Relaxed surfaces of PtTe2 (P-3m1)

Miller indices refer to the conventional cell with roughly a = 4.0 Å, c = 5.2 Å. A slab's termination, or an adsorbate's site, needn't be the most stable one. Unless it was free, the lattice is the bulk crystal's, which may come from another functional.

A (0001) slab with H added as an adsorbate (HPt6Te12), relaxed in r2SCAN with the first 9 atoms held:
19
Lattice="0 6.9995 0 -6.0618 3.4998 0 0 0 22.2822" pbc="T T F"
Te -2.021 1.167 5.75
Te -4.041 4.666 5.75
Te 0 4.666 5.75
Pt 0 0 7.138
Pt -2.021 3.5 7.138
Pt -4.041 7 7.138
Te -4.041 2.333 8.487
Te 0 2.333 8.487
Te -2.021 5.833 8.487
Te 0 4.737 11.077
Te -1.974 1.338 11.298
Te -4.087 4.838 11.298
Pt 0 0.055 12.549
Pt -2.028 3.724 12.584
Pt -4.034 7.224 12.584
H 0 1.279 13.627
Te -4.037 2.513 13.96
Te -2.025 6.013 13.96
Te 0 3.216 14.281

A (0001) slab with H added as an adsorbate (HPt6Te12), relaxed in r2SCAN with the first 9 atoms held:
19
Lattice="0 6.9995 0 -6.0618 3.4998 0 0 0 22.2822" pbc="T T F"
Te -2.021 1.167 5.75
Te -4.041 4.666 5.75
Te 0 4.666 5.75
Pt 0 0 7.138
Pt -2.021 3.5 7.138
Pt -4.041 7 7.138
Te -4.041 2.333 8.487
Te 0 2.333 8.487
Te -2.021 5.833 8.487
Te 0 4.509 11.131
Te -4.069 4.645 11.319
Te -1.993 8.144 11.319
Pt 0 6.897 12.525
Pt -2.02 3.522 12.634
Pt -4.042 7.022 12.634
Te -4.067 2.378 13.965
Te -1.995 5.878 13.965
Te 0 2.643 14.219
H 0 4.096 15.136
